Relaxed structures: F-43m AlAs(110) on Pca21 Bi2MoO6(100)

4 cells of AlAs(110) on 1 of Bi2MoO6(100), with [001] along [001]; the film is strained by +1.0% and −3.4% in the plane and +1.2% along its normal. The learned potential PET-MAD placed the film on the substrate, for up to three pairs of terminations. DFT then relaxed up to 6 Å on each side of the interface, with the rest of the substrate held and the rest of the film rigid, and the same atoms of each slab alone.

The interface (36 Al, 36 As, 28 Bi, 14 Mo and 84 O atoms), relaxed in r2SCAN+rVV10:
198
Lattice="5.4732 0 0 0 16.1837 0 0 0 50.4" pbc="T T F"
O 1.388 3.936 6.652
O 3.586 8.004 6.734
O 0.902 16.088 6.765
O 3.848 11.896 7.115
O 0.733 13.335 7.069
O 3.807 5.182 7.346
Bi 5.079 6.893 7.561
Bi 2.241 14.816 7.632
Mo 2.512 4.048 7.932
Mo 5.298 12.094 8.019
Bi 0.128 1.257 8.223
Bi 2.868 9.384 8.227
O 0.443 10.417 8.195
O 2.944 2.338 8.269
O 1.526 4.748 9.252
O 4.346 7.994 9.313
O 1.915 12.646 9.27
O 1.549 16.076 9.334
O 1.623 8.059 9.433
O 4.31 16.15 9.389
O 4.697 12.695 9.595
O 4.221 4.329 9.81
O 0.606 2.365 10.311
O 3.387 10.49 10.306
Bi 2.805 1.182 10.651
Bi 0.122 9.237 10.69
Mo 2.813 12.214 10.719
Mo 0.114 4.093 10.848
Bi 2.712 6.739 10.889
Bi 5.445 14.879 10.919
O 0.563 5.871 11.265
O 3.238 13.934 11.262
O 1.498 11.825 11.837
O 2.051 3.772 11.926
O 1.563 0.031 12.089
O 4.346 8.113 12.092
O 4.282 0.02 12.211
O 1.613 8.12 12.2
O 4.769 3.781 12.399
O 4.203 11.854 12.496
O 3.339 5.826 13.227
O 0.512 13.889 13.157
Bi 0.076 6.828 13.434
Bi 2.755 14.916 13.416
Mo 2.839 4.055 13.482
Bi 0.018 1.268 13.643
Bi 2.813 9.356 13.624
Mo 0.102 12.129 13.577
O 0.602 10.358 13.832
O 3.249 2.294 13.901
O 1.467 4.33 14.562
O 2.032 12.403 14.659
O 1.545 16.163 14.847
O 1.613 8.064 14.937
O 4.35 8.064 14.858
O 4.282 16.163 14.948
O 4.769 12.403 15.137
O 4.203 4.33 15.233
O 0.512 2.294 15.895
O 3.339 10.358 15.964
Bi 2.755 1.268 16.153
Bi 0.076 9.356 16.171
Mo 2.839 12.129 16.219
Mo 0.102 4.055 16.314
Bi 2.813 6.828 16.362
Bi 0.018 14.916 16.38
O 0.602 5.826 16.569
O 3.249 13.889 16.638
O 1.467 11.854 17.299
O 2.032 3.781 17.396
O 1.545 0.02 17.584
O 4.35 8.12 17.596
O 4.282 0.02 17.686
O 1.613 8.12 17.674
O 4.769 3.781 17.874
O 4.203 11.854 17.971
O 0.512 13.889 18.632
O 3.339 5.826 18.701
Bi 0.076 6.828 18.908
Bi 2.755 14.916 18.89
Mo 2.839 4.055 18.956
Bi 0.018 1.268 19.117
Bi 2.813 9.356 19.099
Mo 0.102 12.129 19.051
O 0.602 10.358 19.306
O 3.249 2.294 19.375
O 1.467 4.33 20.036
O 2.032 12.403 20.133
O 4.328 8.058 20.327
O 1.544 16.124 20.375
O 4.298 16.105 20.372
O 1.586 8.098 20.518
O 4.79 12.4 20.611
O 4.261 4.38 20.69
O 0.489 2.234 21.287
O 3.263 10.326 21.347
Bi 2.739 1.277 21.648
Bi 5.425 9.393 21.657
Mo 2.853 12.126 21.674
Mo 0.119 3.983 21.781
Bi 5.402 14.928 21.845
Bi 2.797 6.908 21.924
O 3.38 13.877 22.118
O 0.679 5.674 22.25
O 2.19 3.5 22.665
O 1.446 12.062 22.683
O 4.301 0.068 23.112
O 4.349 8.099 23.079
O 4.681 3.57 23.26
O 4.304 11.526 23.285
O 1.657 0.379 23.649
O 1.585 8.101 23.57
O 3.105 5.785 24.176
O 0.151 13.955 24.203
Mo 2.804 4.053 24.281
Bi 2.975 15.017 24.374
Mo 5.388 12.227 24.532
Bi 0.098 6.759 24.593
Bi 2.915 9.439 24.721
Bi 0.086 1.45 24.992
O 1.244 11.193 24.967
O 1.273 3.843 25.068
O 3.824 3.324 25.692
O 4.294 8.004 25.857
O 4.269 12.08 25.94
O 4.126 16.141 25.886
As 1.895 5.904 27.213
As 1.821 13.932 27.187
Al 3.048 3.698 27.308
As 1.709 1.63 27.363
Al 3.468 7.756 27.441
As 2.105 9.767 27.394
Al 3.255 11.983 27.409
Al 3.259 15.906 27.444
As 4.596 3.792 29.257
Al 0.647 5.757 29.301
Al 0.583 9.826 29.331
Al 0.62 13.917 29.304
Al 0.443 1.744 29.415
As 4.782 7.768 29.441
As 4.726 11.879 29.35
As 4.638 15.883 29.425
As 1.923 1.761 31.37
Al 3.321 3.771 31.364
As 1.941 5.767 31.38
Al 3.306 7.801 31.384
As 1.958 9.843 31.365
Al 3.338 11.864 31.369
As 1.929 13.864 31.377
Al 3.263 15.893 31.417
Al 0.573 1.741 33.405
As 4.678 3.764 33.405
Al 0.573 5.787 33.405
As 4.678 7.81 33.405
Al 0.573 9.833 33.405
As 4.678 11.856 33.405
Al 0.573 13.879 33.405
As 4.678 15.902 33.405
As 1.941 1.741 35.434
Al 3.31 3.764 35.434
As 1.941 5.787 35.434
Al 3.31 7.81 35.434
As 1.941 9.833 35.434
Al 3.31 11.856 35.434
As 1.941 13.879 35.434
Al 3.31 15.902 35.434
Al 0.573 1.741 37.462
As 4.678 3.764 37.462
Al 0.573 5.787 37.462
As 4.678 7.81 37.462
Al 0.573 9.833 37.462
As 4.678 11.856 37.462
Al 0.573 13.879 37.462
As 4.678 15.902 37.462
As 1.911 1.743 39.511
Al 3.292 3.766 39.463
As 1.911 5.789 39.511
Al 3.292 7.812 39.463
As 1.911 9.835 39.511
Al 3.292 11.858 39.463
As 1.911 13.88 39.511
Al 3.292 15.903 39.463
As 4.679 3.762 41.485
As 4.679 7.808 41.485
As 4.679 11.854 41.485
As 4.679 15.899 41.485
Al 0.586 1.739 41.611
Al 0.586 5.785 41.611
Al 0.586 9.831 41.611
Al 0.586 13.877 41.611
Al 2.876 3.767 43.091
Al 2.876 7.813 43.091
Al 2.876 11.858 43.091
Al 2.876 15.904 43.091
As 1.745 1.741 43.774
As 1.745 5.787 43.774
As 1.745 9.832 43.774
As 1.745 13.878 43.774

The strained slab of F-43m AlAs(110) alone (36 Al and 36 As atoms), relaxed in r2SCAN+rVV10:
72
Lattice="5.4732 0 0 0 16.1837 0 0 0 30.24" pbc="T T F"
As 1.755 1.733 6.783
As 1.754 5.779 6.781
As 1.754 9.825 6.784
As 1.754 13.871 6.781
Al 2.887 3.759 7.462
Al 2.886 7.806 7.463
Al 2.886 11.85 7.463
Al 2.887 15.897 7.463
Al 0.597 1.732 8.944
Al 0.598 5.777 8.944
Al 0.597 9.823 8.945
Al 0.598 13.869 8.945
As 4.691 3.755 9.067
As 4.691 7.8 9.067
As 4.691 11.846 9.068
As 4.691 15.892 9.067
As 1.926 1.736 11.043
As 1.927 5.781 11.044
As 1.927 9.827 11.043
As 1.928 13.874 11.045
Al 3.308 3.759 11.089
Al 3.307 7.804 11.09
Al 3.307 11.851 11.09
Al 3.308 15.897 11.09
Al 0.586 1.734 13.091
As 4.691 3.757 13.091
Al 0.586 5.78 13.091
As 4.691 7.803 13.091
Al 0.586 9.826 13.091
As 4.691 11.849 13.091
Al 0.586 13.872 13.091
As 4.691 15.895 13.091
As 1.954 1.734 15.119
Al 3.323 3.757 15.119
As 1.954 5.78 15.119
Al 3.323 7.803 15.119
As 1.954 9.826 15.119
Al 3.323 11.849 15.119
As 1.954 13.872 15.119
Al 3.323 15.895 15.119
Al 0.586 1.734 17.148
As 4.691 3.757 17.148
Al 0.586 5.78 17.148
As 4.691 7.803 17.148
Al 0.586 9.826 17.148
As 4.691 11.849 17.148
Al 0.586 13.872 17.148
As 4.691 15.895 17.148
Al 3.305 3.759 19.149
Al 3.305 7.805 19.149
Al 3.305 11.851 19.149
Al 3.305 15.896 19.149
As 1.924 1.736 19.197
As 1.924 5.782 19.197
As 1.924 9.827 19.197
As 1.924 13.873 19.197
As 4.692 3.755 21.171
As 4.692 7.801 21.171
As 4.692 11.847 21.171
As 4.692 15.892 21.171
Al 0.599 1.732 21.297
Al 0.599 5.777 21.297
Al 0.599 9.823 21.297
Al 0.599 13.869 21.297
Al 2.889 3.76 22.777
Al 2.889 7.806 22.777
Al 2.889 11.851 22.777
Al 2.889 15.897 22.777
As 1.758 1.734 23.459
As 1.758 5.779 23.459
As 1.758 9.825 23.459
As 1.758 13.871 23.459

The interface (36 Al, 36 As, 28 Bi, 14 Mo and 84 O atoms), relaxed in r2SCAN+rVV10:
198
Lattice="5.4732 0 0 0 16.1837 0 0 0 50.4" pbc="T T F"
O 1.624 3.781 6.637
O 3.43 8.178 6.744
O 3.705 16.052 6.835
O 3.981 12.137 7.016
O 3.804 5.355 7.346
O 0.824 13.597 7.317
Bi 5.026 7.144 7.476
Bi 5.065 1.064 7.879
Mo 2.658 4.096 7.948
O 0.509 10.443 7.904
Mo 5.419 12.181 7.967
Bi 2.826 14.689 8.166
O 3.338 2.436 8.345
Bi 2.803 9.565 8.251
O 1.557 4.737 9.183
O 1.487 16.095 9.168
O 4.358 8.046 9.297
O 1.954 12.257 9.277
O 1.628 8.136 9.389
O 4.222 16.116 9.486
O 4.722 12.564 9.596
O 4.208 4.489 9.834
O 0.53 2.418 10.203
O 3.418 10.359 10.489
Bi 2.562 1.271 10.564
Bi 0.109 9.263 10.701
Mo 0.1 4.115 10.832
Bi 2.722 6.794 10.831
Mo 2.841 12.104 10.775
Bi 5.439 14.885 10.946
O 0.62 5.869 11.248
O 3.192 13.905 11.153
O 2.038 3.732 11.918
O 1.507 11.815 11.901
O 1.528 0.029 12.06
O 4.361 8.111 12.082
O 4.282 0.02 12.2
O 1.613 8.12 12.189
O 4.769 3.781 12.388
O 4.203 11.854 12.485
O 0.512 13.889 13.146
O 3.339 5.826 13.216
Bi 0.076 6.828 13.423
Bi 2.755 14.916 13.405
Mo 2.839 4.055 13.471
Bi 0.018 1.268 13.632
Bi 2.813 9.356 13.613
Mo 0.102 12.129 13.566
O 0.602 10.358 13.82
O 3.249 2.294 13.89
O 1.467 4.33 14.551
O 2.032 12.403 14.648
O 4.35 8.064 14.847
O 1.545 16.163 14.836
O 1.613 8.064 14.926
O 4.282 16.163 14.937
O 4.769 12.403 15.126
O 4.203 4.33 15.222
O 0.512 2.294 15.883
O 3.339 10.358 15.953
Bi 2.755 1.268 16.142
Bi 0.076 9.356 16.16
Mo 2.839 12.129 16.208
Mo 0.102 4.055 16.303
Bi 2.813 6.828 16.351
Bi 0.018 14.916 16.369
O 0.602 5.826 16.558
O 3.249 13.889 16.627
O 1.467 11.854 17.288
O 2.032 3.781 17.385
O 1.545 0.02 17.573
O 4.35 8.12 17.584
O 4.282 0.02 17.674
O 1.613 8.12 17.663
O 4.769 3.781 17.863
O 4.203 11.854 17.959
O 0.512 13.889 18.62
O 3.339 5.826 18.69
Mo 2.839 4.055 18.945
Bi 0.076 6.828 18.897
Bi 2.755 14.916 18.879
Mo 0.102 12.129 19.04
Bi 0.018 1.268 19.106
Bi 2.813 9.356 19.088
O 0.602 10.358 19.295
O 3.249 2.294 19.364
O 1.467 4.33 20.025
O 2.032 12.403 20.122
O 1.565 -0.001 20.305
O 1.675 8.046 20.4
O 4.362 8.075 20.395
O 4.297 0.005 20.506
O 4.187 4.345 20.638
O 4.687 12.401 20.56
O 0.484 2.294 21.322
Bi 2.757 1.282 21.605
Mo 0.089 4.067 21.713
Mo 2.829 12.195 21.68
Bi 2.906 6.807 21.775
Bi 0.194 9.264 21.836
O 3.408 10.506 21.926
O 0.651 5.818 21.963
Bi 0.101 15.013 22.027
O 3.383 13.77 22.352
O 1.244 12.073 22.558
O 1.921 3.701 22.878
O 1.682 0.016 23.048
O 1.713 8.013 23.091
O 4.737 3.879 23.273
O 4.453 8.038 23.263
O 4.423 0.015 23.521
O 0.795 10.269 24.103
O 0.684 13.879 24.093
O 3.267 5.736 24.231
Mo 2.763 4.014 24.387
Bi 0.242 6.64 24.368
O 4.138 11.977 24.369
Mo 0.388 12.071 24.384
Bi 2.744 14.92 24.612
Bi 0.132 1.457 24.674
Bi 2.744 9.306 24.678
O 3.442 2.424 24.774
O 1.474 4.13 25.681
O 1.415 8.005 25.782
O 1.456 16.167 25.828
O 1.259 12.074 25.968
As 4.652 6.032 27.157
As 4.508 9.983 27.248
As 4.534 14.14 27.24
Al 0.628 4.072 27.293
As 4.93 1.891 27.381
Al 0.557 8.071 27.363
Al 0.674 15.962 27.426
Al 0.327 12.061 27.515
Al 3.353 1.934 29.276
As 2.04 3.996 29.282
Al 3.386 6.039 29.267
As 1.959 8.011 29.349
Al 3.312 10.025 29.333
Al 3.37 14.058 29.345
As 1.937 12.057 29.355
As 2.04 16.078 29.408
As 4.72 1.964 31.33
Al 0.643 3.977 31.325
As 4.717 5.984 31.336
Al 0.601 8.011 31.366
As 4.7 10.035 31.359
Al 0.608 12.049 31.381
As 4.726 14.073 31.378
Al 0.602 16.112 31.369
Al 3.352 1.945 33.382
As 1.984 3.968 33.382
Al 3.352 5.991 33.382
As 1.984 8.014 33.382
Al 3.352 10.037 33.382
As 1.984 12.06 33.382
Al 3.352 14.083 33.382
As 1.984 16.106 33.382
As 4.72 1.945 35.411
Al 0.615 3.968 35.411
As 4.72 5.991 35.411
Al 0.615 8.014 35.411
As 4.72 10.037 35.411
Al 0.615 12.06 35.411
As 4.72 14.083 35.411
Al 0.615 16.106 35.411
Al 3.352 1.945 37.44
As 1.984 3.968 37.44
Al 3.352 5.991 37.44
As 1.984 8.014 37.44
Al 3.352 10.037 37.44
As 1.984 12.06 37.44
Al 3.352 14.083 37.44
As 1.984 16.106 37.44
Al 0.598 3.97 39.441
Al 0.598 8.016 39.441
Al 0.598 12.062 39.441
Al 0.598 16.108 39.441
As 4.69 1.947 39.488
As 4.69 5.993 39.488
As 4.69 10.039 39.488
As 4.69 14.085 39.488
As 1.985 3.966 41.463
As 1.985 8.012 41.463
As 1.985 12.058 41.463
As 1.985 16.104 41.463
Al 3.365 1.943 41.589
Al 3.365 5.989 41.589
Al 3.365 10.035 41.589
Al 3.365 14.081 41.589
Al 0.181 3.971 43.069
Al 0.181 8.017 43.069
Al 0.181 12.063 43.069
Al 0.181 16.109 43.069
As 4.524 1.945 43.751
As 4.524 5.991 43.751
As 4.524 10.037 43.751
As 4.524 14.083 43.751

The interface (36 Al, 36 As, 28 Bi, 14 Mo and 84 O atoms), relaxed in r2SCAN+rVV10:
198
Lattice="5.4732 0 0 0 16.1837 0 0 0 51.84" pbc="T T F"
O 0.641 2.631 6.547
O 3.973 4.407 6.593
Mo 5.419 3.985 7.445
Bi 2.608 1.427 7.483
O 0.845 5.534 7.639
Bi 2.945 6.802 7.677
O 1.353 0.148 8.552
O 2.049 3.17 8.692
O 3.936 0.397 8.819
O 1.659 8 8.829
O 4.317 8.051 8.753
O 4.774 3.413 9.036
O 4.006 11.87 9.201
O 0.697 13.583 9.344
O 3.322 5.587 9.411
Bi 2.605 14.966 9.814
Bi 0.158 6.933 10.031
Mo 5.433 12.153 10.137
Bi 5.423 1.206 10.168
Mo 2.899 3.902 10.151
Bi 2.876 9.364 10.152
O 0.657 10.473 10.295
O 3.328 2.275 10.782
O 1.552 4.372 11.158
O 2 12.529 11.307
O 1.579 16.036 11.379
O 1.621 8.087 11.522
O 4.366 8.083 11.462
O 4.278 16.048 11.523
O 4.766 12.605 11.738
O 4.264 4.445 11.761
O 0.501 2.339 12.475
O 3.389 10.415 12.459
Bi 2.804 1.132 12.768
Bi 0.058 9.381 12.781
Mo 2.824 12.169 12.798
Mo 0.102 4.055 12.927
Bi 2.813 6.828 12.974
Bi 0.018 14.916 12.993
O 0.602 5.826 13.181
O 3.249 13.889 13.251
O 1.467 11.854 13.912
O 2.032 3.781 14.009
O 1.545 0.02 14.197
O 4.35 8.12 14.208
O 4.282 0.02 14.298
O 1.613 8.12 14.287
O 4.769 3.781 14.486
O 4.203 11.854 14.583
O 0.512 13.889 15.244
O 3.339 5.826 15.314
Bi 0.076 6.828 15.521
Bi 2.755 14.916 15.502
Mo 2.839 4.055 15.568
Bi 0.018 1.268 15.73
Bi 2.813 9.356 15.711
Mo 0.102 12.129 15.664
O 0.602 10.358 15.918
O 3.249 2.294 15.988
O 1.467 4.33 16.649
O 2.032 12.403 16.746
O 4.35 8.064 16.945
O 1.545 16.163 16.934
O 1.613 8.064 17.024
O 4.282 16.163 17.035
O 4.769 12.403 17.223
O 4.203 4.33 17.32
O 0.512 2.294 17.981
O 3.339 10.358 18.051
Bi 2.755 1.268 18.24
Bi 0.076 9.356 18.258
Mo 2.839 12.129 18.306
Mo 0.102 4.055 18.401
Bi 2.813 6.828 18.448
Bi 0.018 14.916 18.467
O 0.602 5.826 18.655
O 3.249 13.889 18.725
O 1.467 11.854 19.386
O 2.032 3.781 19.483
O 1.545 0.02 19.671
O 4.35 8.12 19.682
O 4.282 0.02 19.772
O 1.613 8.12 19.761
O 4.769 3.781 19.961
O 4.203 11.854 20.057
O 0.512 13.889 20.718
O 3.339 5.826 20.788
Bi 0.059 6.858 20.999
Bi 2.708 14.794 20.96
Mo 2.804 4.036 21.056
Bi 0.043 1.123 21.207
Bi 2.806 9.393 21.155
Mo 0.089 12.151 21.165
O 3.233 2.297 21.463
O 0.675 10.428 21.46
O 1.417 4.316 22.128
O 2.008 12.641 22.31
O 4.378 8.164 22.433
O 1.635 8.144 22.492
O 1.544 16.005 22.469
O 4.291 15.974 22.562
O 4.719 12.477 22.65
O 4.133 4.293 22.841
O 0.557 2.263 23.43
O 3.344 10.472 23.749
Bi 2.827 1.049 23.802
Bi 0.215 9.392 23.834
Mo 0.004 3.917 23.88
Bi 2.971 7.003 23.901
Mo 2.703 12.15 23.909
Bi 5.471 14.809 24.043
O 0.576 5.608 24.245
O 3.552 13.507 24.71
O 1.271 11.935 24.86
O 4.489 8.055 25.128
O 4.38 0.096 25.229
O 1.655 8.127 25.195
O 1.547 16.141 25.22
O 1.766 3.639 25.314
O 4.556 3.258 25.383
O 3.724 5.569 25.893
Bi 0.302 6.816 26.253
Bi 0.292 1.165 26.41
Mo 2.995 4.017 26.481
O 2.853 2.282 27.33
O 2.239 4.965 27.859
As 4.879 11.891 28.536
As 5.005 3.869 28.84
As 4.566 7.799 28.779
As 4.727 15.989 28.762
Al 3.493 1.974 28.958
Al 3.34 5.617 29.127
Al 3.615 9.96 29.226
Al 3.664 13.857 29.175
Al 0.501 7.84 30.815
Al 0.505 11.937 30.776
Al 0.589 16.019 30.827
As 1.978 1.83 30.883
As 1.868 9.903 30.884
As 1.93 13.949 30.864
Al 0.6 3.849 30.96
As 1.918 5.88 31.044
Al 3.311 1.794 32.928
As 4.688 7.919 32.913
Al 3.282 9.917 32.922
As 4.683 11.932 32.885
Al 3.304 13.95 32.925
As 4.704 15.962 32.892
As 4.661 3.828 32.952
Al 3.341 5.887 32.983
As 1.934 1.818 34.952
Al 0.566 3.841 34.952
As 1.934 5.864 34.952
Al 0.566 7.887 34.952
As 1.934 9.91 34.952
Al 0.566 11.933 34.952
As 1.934 13.956 34.952
Al 0.566 15.979 34.952
Al 3.303 1.818 36.981
As 4.671 3.841 36.981
Al 3.303 5.864 36.981
As 4.671 7.887 36.981
Al 3.303 9.91 36.981
As 4.671 11.933 36.981
Al 3.303 13.956 36.981
As 4.671 15.979 36.981
As 1.934 1.818 39.01
Al 0.566 3.841 39.01
As 1.934 5.864 39.01
Al 0.566 7.887 39.01
As 1.934 9.91 39.01
Al 0.566 11.933 39.01
As 1.934 13.956 39.01
Al 0.566 15.979 39.01
Al 3.32 1.82 41.011
Al 3.32 5.866 41.011
Al 3.32 9.912 41.011
Al 3.32 13.958 41.011
As 4.701 3.843 41.058
As 4.701 7.889 41.058
As 4.701 11.935 41.058
As 4.701 15.981 41.058
As 1.933 1.816 43.033
As 1.933 5.862 43.033
As 1.933 9.908 43.033
As 1.933 13.954 43.033
Al 0.553 3.839 43.159
Al 0.553 7.885 43.159
Al 0.553 11.931 43.159
Al 0.553 15.977 43.159
Al 3.737 1.821 44.638
Al 3.737 5.867 44.638
Al 3.737 9.913 44.638
Al 3.737 13.959 44.638
As 4.867 3.841 45.321
As 4.867 7.887 45.321
As 4.867 11.933 45.321
As 4.867 15.979 45.321
